Relaxed surfaces of Hf4BN2 (C2/m)

Miller indices refer to the conventional cell with roughly a = 10.8 Å, b = 3.3 Å, c = 5.6 Å, beta = 100.0°. A slab's termination, or an adsorbate's site, needn't be the most stable one. Unless it was free, the lattice is the bulk crystal's, which may come from another functional.

A (31-1) slab with H added as an adsorbate (B4HHf16N8), relaxed in r2SCAN with the first 14 atoms held:
29
Lattice="6.4601 0 0 3.1623 6.5759 0 0 0 22.0697" pbc="T T F"
B 8.044 4.942 6.142
N 1.588 1.685 6.3
N 4.822 1.656 6.279
Hf 3.259 0.094 6.377
Hf 6.384 0.123 6.43
Hf 3.156 3.249 6.463
Hf 6.469 3.195 6.457
B 3.218 0.004 8.598
Hf 4.815 1.698 8.641
N 3.166 3.273 8.622
N 6.421 3.313 8.635
Hf 7.997 4.904 8.621
Hf 1.601 1.681 8.663
Hf 4.818 4.858 8.69
Hf 3.144 3.321 10.86
Hf 6.417 3.287 10.937
N 4.783 4.923 10.946
N 7.993 4.883 10.931
Hf 3.139 6.504 10.92
Hf 6.351 6.515 10.903
B 1.576 1.618 10.971
Hf 4.894 1.456 13.13
H 3.097 3.478 13.061
Hf 4.812 4.967 13.1
Hf 7.923 5 13.105
Hf 1.514 1.511 13.192
N 3.135 6.508 13.294
N 6.362 6.526 13.281
B 6.357 3.244 13.464

A (31-1) slab with H added as an adsorbate (B4HHf16N8), relaxed in r2SCAN with the first 14 atoms held:
29
Lattice="6.4601 0 0 3.1623 6.5759 0 0 0 22.0697" pbc="T T F"
B 8.044 4.942 6.142
N 1.588 1.685 6.3
N 4.822 1.656 6.279
Hf 3.259 0.094 6.377
Hf 6.384 0.123 6.43
Hf 3.156 3.249 6.463
Hf 6.469 3.195 6.457
B 3.218 0.004 8.598
Hf 4.815 1.698 8.641
N 3.166 3.273 8.622
N 6.421 3.313 8.635
Hf 7.997 4.904 8.621
Hf 1.601 1.681 8.663
Hf 4.818 4.858 8.69
Hf 3.148 3.327 10.884
Hf 6.421 3.297 10.931
N 4.795 4.929 10.938
N 7.993 4.883 10.929
Hf 3.138 6.503 10.924
Hf 6.356 6.515 10.9
B 1.575 1.621 10.978
Hf 4.892 1.466 13.123
Hf 4.811 4.96 13.091
Hf 7.967 5.003 13.108
Hf 1.563 1.499 13.199
N 6.401 6.516 13.248
N 3.166 6.511 13.277
B 6.415 3.248 13.517
H 5.334 3.249 14.232

A (31-1) slab with H added as an adsorbate (B4HHf16N8), relaxed in r2SCAN with the first 14 atoms held:
29
Lattice="6.4601 0 0 3.1623 6.5759 0 0 0 22.0697" pbc="T T F"
B 8.044 4.942 6.142
N 1.588 1.685 6.3
N 4.822 1.656 6.279
Hf 3.259 0.094 6.377
Hf 6.384 0.123 6.43
Hf 3.156 3.249 6.463
Hf 6.469 3.195 6.457
B 3.218 0.004 8.598
Hf 4.815 1.698 8.641
N 3.166 3.273 8.622
N 6.421 3.313 8.635
Hf 7.997 4.904 8.621
Hf 1.601 1.681 8.663
Hf 4.818 4.858 8.69
Hf 3.142 3.335 10.861
Hf 6.414 3.272 10.946
N 7.985 4.88 10.927
Hf 6.355 6.531 10.909
B 1.575 1.621 11.002
N 4.796 4.919 10.955
Hf 3.147 6.497 10.956
Hf 4.798 4.932 13.095
Hf 7.943 4.988 13.081
N 6.366 6.408 13.182
Hf 1.584 1.525 13.266
Hf 4.815 1.503 13.281
N 9.592 6.518 13.324
B 6.371 3.243 13.441
H 3.233 2.097 14.375
